Relaxed structures from a DFT study of these cases:
- O on As's site with added H near the interface of Al2O3 on As-terminated In0.5Ga0.5As(001)
- O on As's site near the interface of Al2O3 on As-terminated In0.5Ga0.5As(001)

They can include metastable forms and reference structures, such as a clean host or a free molecule. Learned potentials proposed many of the starting structures, and made any amorphous part.

A periodic cell (Al58As55Ga24H5In24O82), relaxed in r2SCAN:
248
Lattice="11.849 0 0 0 11.7451 0 -0.5169 -0.4714 31.2563" pbc="T T T"
As 0.894 0.749 0.203
As 4.119 4.73 0.218
As 8.077 7.754 0.245
As 7.936 2.081 0.256
As 10.601 4.84 0.411
H 5.227 5.75 0.435
As 0.627 6.505 0.513
As 3.416 9.358 0.637
As 9.555 9.711 0.65
In 11.757 2.757 1.566
In 5.736 8.732 1.571
Ga 2.594 11.476 1.606
In 5.677 2.948 1.699
Ga 8.482 0.013 1.763
Ga 2.579 5.724 1.912
Ga 8.949 5.954 1.859
In 11.637 8.616 1.901
As 4.042 1.321 3.015
As 10.035 1.4 3.123
As 7.325 4.439 3.124
As 4.124 7.205 3.196
As 7.193 10.192 3.216
As 1.361 4.126 3.3
As 1.334 10.15 3.311
As 10.066 7.3 3.522
In 5.588 -0.062 4.644
Ga 8.626 2.851 4.58
Ga 2.781 2.739 4.688
In 5.64 5.733 4.716
Ga 2.74 8.655 4.685
In 11.524 11.629 4.689
In 11.647 5.649 4.776
Ga 8.58 8.769 4.779
As 1.347 1.319 6.14
As 7.247 1.391 6.079
As 4.049 10.181 6.143
As 4.073 4.231 6.186
As 9.941 4.251 6.165
As 1.363 7.207 6.162
As 7.199 7.263 6.179
As 9.956 10.203 6.218
Ga 8.584 -0.054 7.611
In 5.685 2.801 7.65
In 11.583 2.794 7.605
Ga 2.672 5.725 7.619
Ga 8.581 5.776 7.607
In 11.578 8.668 7.625
Ga 2.683 11.609 7.631
In 5.634 8.753 7.666
As 4.01 7.226 9.046
As 4.053 1.341 9.097
As 9.975 1.353 9.087
As 1.255 4.311 9.097
As 7.24 4.318 9.104
As 9.937 7.23 9.091
As 1.308 10.159 9.092
As 7.233 10.256 9.113
Ga 2.648 2.823 10.499
Ga 8.643 2.85 10.533
In 5.584 5.793 10.534
Ga 2.648 8.653 10.536
Ga 8.595 8.755 10.547
In 11.565 -0.121 10.571
In 11.428 5.704 10.617
In 5.669 -0.036 10.652
As 1.276 1.425 11.995
As 3.975 4.301 11.974
As 1.218 7.195 11.983
As 7.167 7.294 11.954
As 4.06 10.119 11.953
As 7.298 1.504 12.094
As 9.965 10.194 12.059
As 9.838 4.242 12.167
Ga 2.718 -0.092 13.303
Ga 2.543 5.701 13.427
Ga 8.687 0.02 13.533
In 5.737 3.107 13.501
Ga 8.187 5.662 13.489
In 11.476 8.605 13.518
In 5.643 8.73 13.528
In 11.565 2.823 13.617
O 6.694 4.856 14.376
As 4.163 1.335 14.738
As 3.919 7.158 14.809
As 1.359 10.206 14.768
As 9.737 7.018 14.876
As 7.342 10.277 14.88
As 1.326 4.263 15.111
As 10.127 1.296 15.19
H 8.125 3.968 15.91
In 5.581 5.675 16.163
Ga 2.797 8.834 16.233
Ga 8.71 8.762 16.293
In 5.556 -0.195 16.362
Ga 2.79 2.557 16.369
In 11.419 5.748 16.447
In -0.086 11.467 16.591
Ga 8.823 2.816 16.672
As 0.682 7.937 17.438
As 6.577 7.884 17.431
As 4.657 3.588 17.578
As 2.142 0.569 17.7
H 8.344 0.134 17.8
As 7.326 1.26 17.82
As 4.649 9.525 17.801
As 10.593 9.443 17.878
As 10.078 4.445 18.326
H 0.992 7.604 18.885
Al 3.133 3.971 19.344
O 9.704 -0.233 19.742
O 1.517 4.663 19.734
O 6.958 5.882 19.804
Al 6.983 7.826 19.845
Al -0.05 3.754 19.888
Al 1.651 1.045 20.002
O 0.082 1.968 19.96
Al 8.71 5.691 19.973
O 7.019 9.61 20.111
Al 7.516 1.712 20.227
O 4.621 0.311 20.33
O 2.873 2.461 20.412
O 8.841 7.476 20.373
Al 10.482 1.07 20.495
O 9.184 2.326 20.542
O 3.911 5.154 20.524
Al 8.426 10.652 20.474
O 6.126 2.756 20.723
Al 5.74 10.805 20.66
Al 4.533 1.918 20.791
Al 5.552 5.747 20.847
O 7.231 0.129 21.007
Al 2.221 5.828 21.012
O 5.532 7.516 21.057
O 1.231 -0.109 21.245
O 2.714 7.51 21.388
O 11.241 3.84 21.624
O 8.814 4.96 21.614
O 0.458 6.386 21.57
Al 9.916 8.238 21.633
O -0.232 8.894 21.803
O 9.198 9.861 21.859
Al 9.393 3.323 22.026
Al 4.222 8.307 21.995
O 4.829 10.017 22.028
O 10.582 0.759 22.277
Al 1.155 7.858 22.349
Al 0.723 10.414 22.332
O 6.295 5.13 22.388
O 4.41 2.666 22.497
Al 6.211 3.331 22.46
O 2.068 4.799 22.51
Al 0.255 5.012 22.632
O 7.838 2.568 22.652
Al 2.792 3.286 22.908
Al 7.976 5.903 22.915
O 9.348 7.167 22.973
O 2.005 9.406 23.002
Al 9.797 10.859 23.191
Al -0.369 1.883 23.326
O 1.316 2.46 23.351
Al 4.851 10.978 23.581
O 5.944 0.76 23.735
O 10.146 3.009 23.692
O 4.165 7.719 23.708
O -0.379 10.712 23.791
O 8.539 0.028 24.002
Al 7.535 1.478 24.006
O 3.594 0.519 24.135
O 1.29 7.312 24.059
O 7.145 7.08 24.207
O 6.136 3.167 24.308
O -0.347 5.182 24.318
O 8.354 4.864 24.391
O 6.196 10.026 24.378
Al 4.698 1.933 24.464
Al 2.639 8.577 24.541
O 9.118 9.444 24.519
Al 8.867 7.724 24.605
O 3.297 3.318 24.68
Al 5.457 7.201 24.783
O 3.824 9.969 24.847
Al 10.006 4.312 24.91
O 0.013 1.381 24.997
Al 7.785 10.455 24.962
Al 6.724 4.625 25.116
Al 1.546 2.366 25.259
O 5.173 5.501 25.285
Al 0.857 6.128 25.307
Al -0.096 -0.308 25.376
Al 3.07 -0.306 25.68
O 7.943 1.665 25.804
Al 3.668 4.641 25.854
O 2.501 5.888 25.941
O 9.621 6.962 25.942
O 1.4 10.733 25.919
Al 5.383 9.858 25.995
O 2.508 1.289 26.306
O 4.994 1.955 26.28
O 0.999 3.65 26.281
O 5.384 8.101 26.32
O 2.281 8.428 26.302
O 10.361 0.034 26.474
O 9.899 3.462 26.455
Al 9.575 1.667 26.598
O 7.172 10.268 26.598
Al 6.608 2.316 26.779
O 6.852 4.081 26.762
O 0.334 6.723 26.895
O 4.461 11.099 26.89
Al 10.617 7.55 27.241
O 11.184 9.249 27.254
Al 1.18 9.547 27.325
O 3.563 3.856 27.475
Al 2.179 6.977 27.475
Al 3.543 2.034 27.558
Al 1.13 3.651 28.011
Al 10.673 10.824 27.988
Al 5.242 7.619 28.052
O 3.872 6.518 28.239
Al 9.726 3.704 28.312
Al 7.743 10.014 28.262
O 9.422 1.925 28.371
O 6.946 2.017 28.444
Al 6.788 4.841 28.357
O 6.624 6.577 28.419
O 8.454 8.455 28.356
O 0.517 11.123 28.363
O 1.898 2.131 28.64
O 1.812 8.443 28.647
O -0.467 4.098 28.716
O 1.709 5.301 28.708
O 9.099 11.111 28.727
Al 4.792 11.21 28.659
O 8.498 4.912 28.759
O 10.376 6.753 28.83
O 4.733 9.15 28.8
O 4.5 1.331 28.912
Al 3.654 4.894 28.999
O 6.591 11.158 29.019
Al 8.471 6.855 29.096
Al 8.045 0.8 29.225
O 5.463 4.097 29.242
O 3.015 11.041 29.198
Al 1.584 0.455 29.358
Al -0.059 5.734 29.366
Al 3.083 9.276 29.592
Al 5.712 2.35 29.717
H 9.475 9.455 30.483

A periodic cell (Al58As55Ga24H5In24O82, charge +1, net moment 1 μB), relaxed in r2SCAN:
248
Lattice="11.849 0 0 0 11.7451 0 -0.5169 -0.4714 31.2563" pbc="T T T"
As 0.912 0.682 0.213
As 4.123 4.667 0.214
As 7.962 2.041 0.282
As 8.099 7.698 0.256
As 10.604 4.745 0.397
H 5.23 5.679 0.465
As 0.623 6.421 0.515
As 3.439 9.285 0.628
As 9.582 9.65 0.654
In 11.769 2.68 1.568
In 5.761 8.663 1.553
Ga 2.613 11.392 1.604
In 5.695 2.864 1.689
Ga 8.969 5.861 1.849
Ga 8.5 11.687 1.755
Ga 2.586 5.641 1.906
In 11.656 8.531 1.898
As 4.073 1.226 3.006
As 10.061 1.307 3.12
As 7.354 4.338 3.12
As 4.148 7.121 3.176
As 7.225 10.1 3.209
As 1.385 4.035 3.296
As 1.361 10.055 3.306
As 10.093 7.199 3.513
Ga 8.657 2.739 4.575
In 5.618 11.582 4.63
Ga 2.813 2.638 4.664
In 5.667 5.635 4.679
Ga 2.77 8.555 4.669
In 11.548 11.529 4.67
In 11.678 5.554 4.766
Ga 8.606 8.658 4.758
As 1.391 1.202 6.114
As 7.295 1.254 6.08
As 4.091 10.066 6.132
As 4.128 4.116 6.155
As 9.993 4.129 6.153
As 1.413 7.093 6.157
As 7.24 7.134 6.152
As 9.999 10.077 6.193
In 5.73 2.675 7.614
In 11.65 2.676 7.584
Ga 2.746 5.605 7.585
Ga 8.624 5.641 7.568
In 5.671 8.609 7.626
In 11.62 8.555 7.6
Ga 2.719 11.491 7.603
Ga 8.627 11.528 7.6
As 10.036 1.207 9.036
As 4.073 7.091 9.048
As 4.107 1.209 9.065
As 1.376 4.168 9.069
As 7.285 4.189 9.072
As 9.991 7.08 9.05
As 1.37 10.022 9.077
As 7.294 10.039 9.103
Ga 8.69 2.693 10.448
Ga 2.763 2.702 10.505
In 11.564 5.599 10.514
In 5.65 5.652 10.523
Ga 2.712 8.523 10.525
In 11.618 11.49 10.526
Ga 8.631 8.508 10.557
In 5.689 11.499 10.557
As 1.376 1.27 11.942
As 7.34 1.276 11.941
As 10.025 4.061 11.991
As 4.109 4.169 12.047
As 1.303 7.053 11.979
As 4.135 9.947 11.971
As 10.022 9.994 11.973
As 7.252 6.997 12.075
Ga 2.788 11.521 13.281
Ga 8.718 -0.189 13.362
Ga 2.609 5.562 13.448
In -0.202 2.659 13.508
In 5.868 2.796 13.463
Ga 8.485 5.294 13.458
In 11.545 8.483 13.473
In 5.73 8.554 13.553
O 7.49 3.952 14.507
As 1.298 10.205 14.733
As 4.171 1.225 14.757
As 9.787 6.902 14.837
As 3.866 7.139 14.846
As 10.013 1.216 14.948
As 7.355 10.191 14.852
As 1.317 4.145 15.076
Ga 8.441 2.939 15.848
Ga 8.724 8.668 16.223
Ga 2.772 8.934 16.224
Ga 2.741 2.472 16.343
In 5.632 -0.221 16.376
In -0.271 5.816 16.38
In -0.206 -0.249 16.541
In 5.042 5.94 16.792
H 9.226 3.929 16.921
As 0.703 8.017 17.46
As 6.504 7.985 17.535
H 8.455 0.571 17.555
As 7.27 1.52 17.607
As 4.536 3.564 17.639
As 2.037 0.53 17.693
As 10.533 9.427 17.835
As 4.579 9.613 17.839
As 10.192 4.884 18.436
H 0.97 7.644 18.905
Al 3.081 4.014 19.426
O 9.652 -0.113 19.672
O 1.494 4.739 19.779
O 0.035 2.065 19.916
Al -0.076 3.85 19.946
O 6.936 5.97 19.858
Al 6.936 7.93 19.933
Al 1.592 1.108 19.996
Al 7.476 1.869 20.092
Al 8.685 5.841 20.073
O 6.974 9.714 20.146
O 4.559 0.39 20.303
O 2.814 2.499 20.43
Al 8.391 10.77 20.44
Al 10.422 1.184 20.456
O 9.139 2.466 20.485
O 3.891 5.222 20.547
O 8.767 7.614 20.454
O 6.081 2.848 20.701
Al 5.7 10.914 20.66
Al 4.493 1.985 20.806
O 7.189 0.281 20.861
Al 5.528 5.823 20.903
Al 2.198 5.902 21.058
O 5.492 7.594 21.103
O 1.164 -0.038 21.236
O 2.681 7.585 21.405
O 0.437 6.441 21.608
O 11.231 3.875 21.678
O 8.804 5.048 21.67
Al 9.865 8.359 21.698
O -0.267 8.964 21.825
O 9.176 10.008 21.839
Al 9.355 3.386 22.044
Al 4.178 8.399 22.026
O 4.8 10.11 22.032
O 10.518 0.894 22.248
Al 0.702 10.48 22.336
O 6.273 5.192 22.425
Al 1.117 7.925 22.376
O 4.384 2.742 22.494
Al 6.188 3.39 22.46
O 2.054 4.863 22.545
O 7.813 2.635 22.649
Al 0.236 5.072 22.678
Al 2.775 3.351 22.955
Al 7.956 5.98 22.976
O 9.332 7.251 23.011
O 1.983 9.473 23.009
Al 9.776 11.013 23.16
Al 11.448 1.979 23.332
O 1.298 2.523 23.377
Al 4.833 11.046 23.597
O 5.92 0.828 23.71
O 10.103 3.085 23.722
O 4.139 7.779 23.724
O 11.442 10.831 23.761
O 8.508 0.12 24.003
Al 7.498 1.569 24.025
O 1.258 7.386 24.086
O 3.575 0.578 24.151
O 7.127 7.165 24.223
O 6.127 3.206 24.316
O 8.321 4.932 24.438
O -0.365 5.24 24.358
O 6.183 10.108 24.389
Al 4.683 1.983 24.49
O 9.109 9.527 24.517
Al 8.853 7.812 24.641
Al 2.617 8.642 24.562
O 3.296 3.365 24.705
Al 5.435 7.25 24.794
O 3.81 10.025 24.851
O -0.026 1.45 25.005
Al 9.978 4.38 24.95
Al 7.777 10.532 24.967
Al 6.697 4.656 25.149
Al 1.52 2.407 25.284
O 5.156 5.548 25.298
Al 0.835 6.2 25.338
Al -0.118 -0.245 25.374
Al 3.052 -0.261 25.691
O 7.92 1.713 25.827
Al 3.649 4.693 25.88
O 1.375 10.772 25.9
O 2.482 5.941 25.954
O 9.616 7.026 25.96
Al 5.377 9.908 26.005
O 2.489 1.329 26.324
O 4.987 1.984 26.297
O 0.997 3.691 26.307
O 5.369 8.151 26.326
O 2.274 8.48 26.32
O 10.346 0.08 26.481
O 9.88 3.512 26.484
Al 9.563 1.716 26.61
O 7.172 10.304 26.603
Al 6.593 2.346 26.823
O 6.822 4.111 26.789
O 0.321 6.776 26.934
O 4.444 11.138 26.903
Al 10.595 7.607 27.277
O 11.176 9.298 27.274
Al 1.168 9.595 27.334
O 3.562 3.891 27.491
Al 2.174 7.027 27.496
Al 3.535 2.068 27.577
Al 1.13 3.681 28.035
Al 10.675 10.877 27.998
Al 5.239 7.656 28.057
Al 9.722 3.732 28.349
O 3.868 6.555 28.251
Al 7.75 10.04 28.264
O 9.418 1.952 28.386
Al 6.781 4.878 28.379
O 6.62 6.615 28.421
O 8.464 8.478 28.357
O 0.526 11.175 28.352
O 6.944 2.057 28.486
O 1.9 2.162 28.666
O -0.467 4.133 28.725
O 1.714 5.334 28.723
O 1.804 8.489 28.659
O 9.101 11.135 28.743
Al 4.792 11.239 28.671
O 8.491 4.946 28.774
O 4.736 9.187 28.806
O 4.501 1.363 28.924
O 10.372 6.786 28.858
Al 3.65 4.927 29.014
O 6.594 11.187 29.018
Al 8.469 6.878 29.106
Al 8.042 0.818 29.239
O 3.022 11.068 29.228
O 5.46 4.134 29.266
Al 1.593 0.479 29.377
Al -0.051 5.77 29.358
Al 3.088 9.3 29.601
Al 5.698 2.385 29.749
H 9.501 9.392 30.485

A periodic cell (Al58As55Ga24H5In24O82, charge +2), relaxed in r2SCAN:
248
Lattice="11.849 0 0 0 11.7451 0 -0.5169 -0.4714 31.2563" pbc="T T T"
As 0.915 0.711 0.228
As 4.133 4.703 0.223
As 7.955 2.058 0.266
As 8.11 7.726 0.265
As 10.631 4.812 0.416
H 5.242 5.722 0.433
As 0.654 6.477 0.513
As 3.457 9.328 0.641
As 9.592 9.685 0.649
In 5.786 8.707 1.548
In 11.793 2.732 1.562
Ga 2.637 11.444 1.603
In 5.711 2.918 1.682
Ga 8.514 -0.014 1.75
Ga 2.61 5.697 1.912
Ga 8.995 5.92 1.869
In 11.681 8.592 1.885
As 4.094 1.284 3.012
As 10.076 1.364 3.117
As 7.373 4.392 3.119
As 4.172 7.178 3.185
As 7.243 10.152 3.214
As 1.405 4.09 3.301
As 1.384 10.11 3.308
As 10.126 7.271 3.521
Ga 8.676 2.805 4.567
In 5.643 11.643 4.629
Ga 2.837 2.7 4.665
In 5.699 5.698 4.68
Ga 2.795 8.617 4.671
In 11.574 11.592 4.661
In 11.711 5.624 4.765
Ga 8.638 8.734 4.76
As 1.413 1.265 6.121
As 7.317 1.323 6.084
As 10.004 4.213 6.146
As 4.114 10.134 6.14
As 4.155 4.182 6.16
As 1.444 7.16 6.171
As 7.27 7.209 6.155
As 10.028 10.154 6.208
In 5.753 2.744 7.614
In 11.65 2.747 7.552
Ga 2.789 5.678 7.586
Ga 8.661 5.738 7.571
In 11.653 8.631 7.605
In 5.702 8.684 7.624
Ga 2.745 11.559 7.607
Ga 8.657 11.618 7.6
As 1.371 4.244 9.032
As 4.135 1.282 9.082
As 10.051 1.306 9.055
As 7.313 4.275 9.069
As 4.127 7.158 9.065
As 10.014 7.181 9.082
As 1.398 10.098 9.095
As 7.328 10.123 9.108
Ga 2.728 2.772 10.455
Ga 8.712 2.815 10.452
In 5.729 5.74 10.545
In 11.602 5.683 10.504
Ga 2.76 8.595 10.518
In 11.637 11.579 10.521
Ga 8.674 8.639 10.589
In 5.733 11.571 10.566
As 1.402 1.334 11.954
As 7.407 1.379 11.989
As 10.103 4.118 12.025
As 4.035 4.3 11.968
As 1.331 7.146 11.968
As 4.183 10.01 11.985
As 10.044 10.153 12.032
As 7.327 7.094 12.116
In 5.476 2.563 13.186
Ga 2.769 11.529 13.279
Ga 8.836 5.606 13.449
In -0.213 8.638 13.448
Ga 8.764 -0.043 13.497
Ga 2.595 5.665 13.471
In -0.117 2.734 13.559
In 5.785 8.639 13.585
As 4.08 1.191 14.825
As 3.909 7.207 14.845
As 1.343 10.258 14.782
As 9.994 7.134 14.907
As 7.406 10.277 14.909
As 10.143 1.348 15.108
As 1.344 4.253 15.121
O 8.152 4.373 15.185
H 7.893 5.112 15.756
Ga 2.81 8.962 16.247
Ga 8.798 8.795 16.302
In 5.676 -0.152 16.406
Ga 2.722 2.558 16.378
Ga 8.856 3.013 16.431
In -0.273 5.828 16.528
In -0.121 -0.22 16.612
In 4.974 5.995 16.839
As 0.77 8.027 17.527
As 6.54 7.999 17.517
As 4.551 3.595 17.648
H 8.443 0.533 17.695
As 2.114 0.578 17.725
As 7.314 1.552 17.725
As 4.632 9.653 17.847
As 10.622 9.479 17.937
As 10.021 4.558 18.25
H 1.095 7.756 18.981
Al 3.044 3.964 19.426
O 9.625 -0.19 19.696
O 1.439 4.684 19.732
O 6.885 5.922 19.813
O 0.016 1.989 19.923
Al -0.13 3.772 19.87
Al 6.925 7.875 19.921
Al 1.587 1.068 20.028
Al 8.637 5.741 19.988
Al 7.461 1.812 20.211
O 6.96 9.655 20.163
O 4.547 0.346 20.313
O 8.781 7.517 20.387
Al 10.416 1.095 20.485
O 9.143 2.384 20.505
O 2.796 2.465 20.454
O 3.845 5.183 20.529
Al 8.367 10.708 20.484
O 6.044 2.804 20.719
Al 5.674 10.853 20.674
Al 4.468 1.933 20.839
O 7.164 0.209 20.921
Al 5.489 5.776 20.881
Al 2.152 5.86 21.031
O 5.469 7.547 21.084
O 1.163 -0.098 21.242
O 2.659 7.536 21.395
O 11.168 3.893 21.586
O 8.751 4.99 21.608
O 0.406 6.412 21.58
Al 9.864 8.273 21.655
O -0.283 8.918 21.821
O 9.157 9.908 21.848
Al 9.346 3.352 22.021
Al 4.155 8.344 22.024
O 4.771 10.055 22.036
O 10.522 0.794 22.261
Al 0.68 10.432 22.349
O 6.242 5.153 22.401
Al 1.103 7.88 22.374
O 4.353 2.698 22.512
Al 6.158 3.356 22.47
O 2.004 4.804 22.505
O 7.789 2.582 22.62
Al 0.192 5.028 22.633
Al 2.73 3.303 22.946
Al 7.929 5.927 22.937
O 9.304 7.19 22.979
O 1.965 9.422 23.012
Al 9.747 10.869 23.21
Al 11.42 1.878 23.354
O 1.254 2.467 23.367
Al 4.807 10.998 23.601
O 5.895 0.785 23.702
O 10.106 3.037 23.677
O 4.12 7.73 23.72
O 11.429 10.758 23.791
O 8.487 0.054 23.993
Al 7.482 1.508 24.003
O 3.551 0.532 24.148
O 1.244 7.328 24.076
O 7.106 7.105 24.208
O 6.111 3.17 24.309
O -0.389 5.195 24.323
O 8.31 4.875 24.394
O 6.158 10.06 24.391
Al 4.656 1.944 24.479
O 9.08 9.473 24.505
Al 8.829 7.75 24.616
Al 2.596 8.59 24.565
O 3.254 3.329 24.696
Al 5.416 7.205 24.791
Al 9.965 4.327 24.918
O 3.786 9.978 24.856
O -0.052 1.398 25.029
Al 7.747 10.485 24.976
Al 6.69 4.623 25.137
Al 1.494 2.373 25.284
O 5.141 5.502 25.29
Al 0.82 6.133 25.323
Al -0.136 -0.301 25.397
Al 3.032 -0.299 25.694
O 7.903 1.67 25.803
Al 3.633 4.651 25.872
O 2.47 5.901 25.946
O 9.59 6.982 25.944
O 1.362 10.736 25.923
Al 5.35 9.863 26.009
O 2.468 1.296 26.317
O 4.963 1.96 26.285
O 0.964 3.668 26.293
O 5.354 8.104 26.323
O 2.249 8.437 26.321
O 10.309 0.022 26.479
O 9.862 3.465 26.454
Al 9.542 1.667 26.598
O 7.146 10.264 26.609
Al 6.576 2.313 26.798
O 6.823 4.079 26.776
O 0.301 6.724 26.913
O 4.43 11.109 26.896
Al 10.583 7.558 27.256
O 11.156 9.253 27.265
Al 1.148 9.552 27.343
O 3.534 3.856 27.485
Al 2.15 6.982 27.489
Al 3.512 2.035 27.571
Al 1.105 3.652 28.024
Al 10.641 10.824 28
Al 5.221 7.617 28.056
O 3.848 6.519 28.245
Al 9.701 3.701 28.314
Al 7.717 10.008 28.275
O 9.396 1.922 28.37
Al 6.766 4.841 28.371
O 6.602 6.578 28.432
O 8.435 8.45 28.364
O 0.485 11.133 28.367
O 6.92 2.014 28.46
O 1.871 2.131 28.652
O 11.355 4.1 28.719
O 1.689 5.299 28.719
O 1.782 8.444 28.664
O 9.072 11.104 28.746
Al 4.768 11.209 28.666
O 8.476 4.907 28.772
O 10.352 6.753 28.844
O 4.714 9.152 28.796
O 4.474 1.331 28.922
Al 3.63 4.895 29.006
O 6.566 11.158 29.027
Al 8.452 6.849 29.104
Al 8.021 0.792 29.228
O 5.44 4.093 29.249
O 2.99 11.034 29.203
Al 1.564 0.451 29.365
Al -0.079 5.735 29.363
Al 3.067 9.27 29.593
Al 5.684 2.349 29.727
H 9.5 9.418 30.478

A periodic cell (Al58As55Ga24H5In24O82, charge +2), relaxed in r2SCAN:
248
Lattice="11.849 0 0 0 11.7451 0 -0.5169 -0.4714 31.2563" pbc="T T T"
As 0.901 0.675 0.206
As 4.118 4.665 0.215
As 7.965 2.039 0.295
As 8.093 7.698 0.251
As 10.593 4.736 0.389
H 5.225 5.675 0.477
As 0.613 6.412 0.512
As 3.429 9.277 0.627
As 9.575 9.649 0.651
In 5.754 8.661 1.542
In 11.76 2.672 1.557
Ga 2.602 11.386 1.596
In 5.684 2.857 1.681
Ga 8.959 5.856 1.837
Ga 8.492 11.681 1.751
Ga 2.574 5.635 1.9
In 11.647 8.524 1.886
As 4.06 1.221 2.995
As 10.052 1.302 3.113
As 7.343 4.332 3.109
As 4.137 7.117 3.166
As 7.215 10.094 3.201
As 1.373 4.027 3.286
As 1.349 10.048 3.296
As 10.081 7.194 3.502
Ga 2.801 2.631 4.648
Ga 8.644 2.734 4.556
In 5.605 11.576 4.612
In 11.665 5.548 4.745
In 5.653 5.628 4.661
Ga 2.758 8.548 4.652
Ga 8.593 8.652 4.742
In 11.535 11.521 4.653
As 1.377 1.194 6.099
As 7.283 1.246 6.063
As 4.114 4.111 6.139
As 9.977 4.125 6.135
As 1.399 7.085 6.139
As 7.226 7.127 6.136
As 4.077 10.062 6.115
As 9.985 10.071 6.178
Ga 8.611 5.636 7.542
In 5.715 2.667 7.586
In 11.631 2.668 7.552
Ga 2.732 5.598 7.56
In 11.607 8.549 7.572
In 5.654 8.602 7.598
Ga 2.704 11.482 7.579
Ga 8.611 11.52 7.575
As 4.093 1.203 9.041
As 10.021 1.2 9.014
As 1.355 4.16 9.041
As 7.271 4.181 9.047
As 4.054 7.09 9.027
As 9.975 7.077 9.028
As 1.356 10.011 9.056
As 7.277 10.029 9.082
Ga 8.673 2.685 10.412
Ga 2.736 2.689 10.462
In 11.554 5.601 10.478
In 5.641 5.653 10.481
Ga 2.694 8.517 10.504
Ga 8.611 8.496 10.525
In 5.664 11.482 10.524
In 11.605 11.482 10.49
As 1.369 1.251 11.915
As 7.322 1.267 11.911
As 10.013 9.978 11.94
As 10.009 4.059 11.955
As 4.064 4.188 11.993
As 1.282 7.049 11.964
As 4.115 9.941 11.956
As 7.229 6.991 12.056
Ga 2.763 11.502 13.269
Ga 8.691 11.52 13.306
In -0.189 2.684 13.441
In 5.768 2.767 13.362
Ga 8.478 5.293 13.41
Ga 2.59 5.568 13.431
In 5.706 8.548 13.53
In 11.522 8.472 13.454
O 7.477 3.917 14.481
As 4.146 1.215 14.747
As 1.272 10.189 14.727
As 9.75 6.893 14.819
As 3.851 7.136 14.836
As 7.35 10.178 14.83
As 10.074 1.166 14.887
As 1.317 4.124 15.053
Ga 8.265 2.639 15.566
Ga 8.694 8.651 16.222
Ga 2.757 8.924 16.212
In 5.635 -0.228 16.341
Ga 2.736 2.465 16.345
In 11.558 5.786 16.314
In -0.192 11.448 16.581
In 5.029 5.943 16.781
As 0.669 7.973 17.448
H 8.51 0.643 17.538
As 6.488 7.989 17.537
As 7.309 1.573 17.61
As 4.535 3.567 17.623
As 2.043 0.52 17.696
As 10.506 9.39 17.839
As 4.57 9.629 17.826
H 9.409 3.671 18.066
As 10.217 4.881 18.474
H 0.92 7.574 18.888
Al 3.101 4.027 19.426
O 9.664 -0.086 19.664
O 1.513 4.755 19.781
O 0.054 2.076 19.918
O 6.942 5.981 19.858
Al 6.942 7.948 19.934
Al 1.608 1.11 19.997
Al -0.031 3.853 19.989
Al 8.678 5.857 20.108
O 6.989 9.734 20.14
Al 7.503 1.906 20.165
O 4.584 0.403 20.294
O 2.828 2.5 20.402
Al 8.413 10.784 20.437
Al 10.447 1.191 20.473
O 9.172 2.492 20.495
O 3.906 5.234 20.542
O 8.786 7.624 20.45
O 6.083 2.868 20.701
Al 5.718 10.929 20.677
Al 4.498 1.994 20.813
O 7.21 0.297 20.856
Al 5.537 5.841 20.911
Al 2.217 5.914 21.066
O 5.503 7.613 21.103
O 1.168 -0.034 21.232
O 2.694 7.597 21.405
O 0.449 6.448 21.604
O 11.251 3.894 21.698
O 8.814 5.06 21.69
Al 9.876 8.372 21.706
O -0.257 8.972 21.827
O 9.191 10.022 21.835
Al 4.187 8.414 22.034
O 4.813 10.125 22.037
Al 9.372 3.4 22.067
O 10.533 0.91 22.258
Al 0.709 10.491 22.345
O 6.281 5.208 22.428
Al 1.129 7.936 22.377
O 4.383 2.763 22.489
Al 6.184 3.407 22.47
O 7.813 2.639 22.628
O 2.07 4.877 22.551
Al 0.255 5.094 22.699
Al 2.786 3.371 22.988
Al 7.96 5.994 22.999
O 9.335 7.267 23.014
O 1.995 9.481 23.009
Al 9.778 11.004 23.184
Al 11.456 1.989 23.353
O 1.305 2.541 23.393
Al 4.839 11.059 23.608
O 5.924 0.845 23.699
O 10.106 3.095 23.737
O 4.15 7.787 23.727
O 11.451 10.839 23.768
O 8.511 0.137 24.001
Al 7.501 1.587 24.029
O 1.265 7.391 24.083
O 3.583 0.589 24.16
O 7.136 7.184 24.228
O 6.141 3.213 24.317
O -0.358 5.252 24.372
O 6.192 10.129 24.397
Al 4.693 1.988 24.508
O 8.325 4.939 24.451
O 9.116 9.552 24.506
Al 8.86 7.835 24.646
Al 2.625 8.65 24.568
O 3.316 3.375 24.722
Al 5.443 7.257 24.803
O 3.819 10.032 24.854
O -0.015 1.453 25.017
Al 9.986 4.392 24.971
Al 7.784 10.556 24.977
Al 6.705 4.657 25.169
Al 1.526 2.409 25.304
O 5.168 5.555 25.305
Al -0.111 -0.243 25.386
Al 0.839 6.219 25.351
Al 3.06 -0.256 25.702
O 7.925 1.72 25.833
Al 3.658 4.705 25.898
O 1.385 10.776 25.901
O 2.487 5.948 25.96
O 9.627 7.044 25.956
Al 5.387 9.915 26.014
O 2.5 1.333 26.335
O 5.001 1.986 26.307
O 1.005 3.696 26.319
O 5.376 8.159 26.332
O 2.278 8.482 26.322
O 10.348 0.086 26.486
O 9.884 3.518 26.498
Al 9.567 1.723 26.624
O 7.185 10.308 26.609
Al 6.603 2.345 26.843
O 6.826 4.11 26.804
O 0.323 6.787 26.947
O 4.453 11.143 26.91
Al 10.593 7.623 27.288
O 11.182 9.31 27.276
Al 1.174 9.601 27.338
O 3.573 3.897 27.502
Al 2.181 7.032 27.507
Al 3.543 2.074 27.591
Al 1.138 3.686 28.047
Al 10.684 10.886 28.007
Al 5.246 7.663 28.064
O 3.877 6.56 28.254
O 8.483 8.479 28.349
Al 7.763 10.042 28.271
O 0.538 11.185 28.349
O 9.426 1.954 28.399
Al 9.729 3.735 28.372
Al 6.786 4.883 28.392
O 6.628 6.622 28.422
O 6.954 2.06 28.504
O 1.91 2.168 28.677
O -0.458 4.139 28.734
O 1.722 5.345 28.727
O 1.81 8.496 28.662
Al 4.802 11.242 28.68
O 8.497 4.952 28.78
O 4.743 9.193 28.813
O 9.111 11.137 28.754
O 4.511 1.366 28.933
O 10.376 6.792 28.863
Al 3.659 4.934 29.024
O 6.604 11.187 29.024
Al 8.475 6.882 29.108
O 3.031 11.075 29.237
Al 8.049 0.817 29.253
O 5.468 4.141 29.28
Al 1.6 0.484 29.382
Al -0.043 5.781 29.353
Al 3.093 9.307 29.606
Al 5.703 2.391 29.763
H 9.492 9.393 30.483
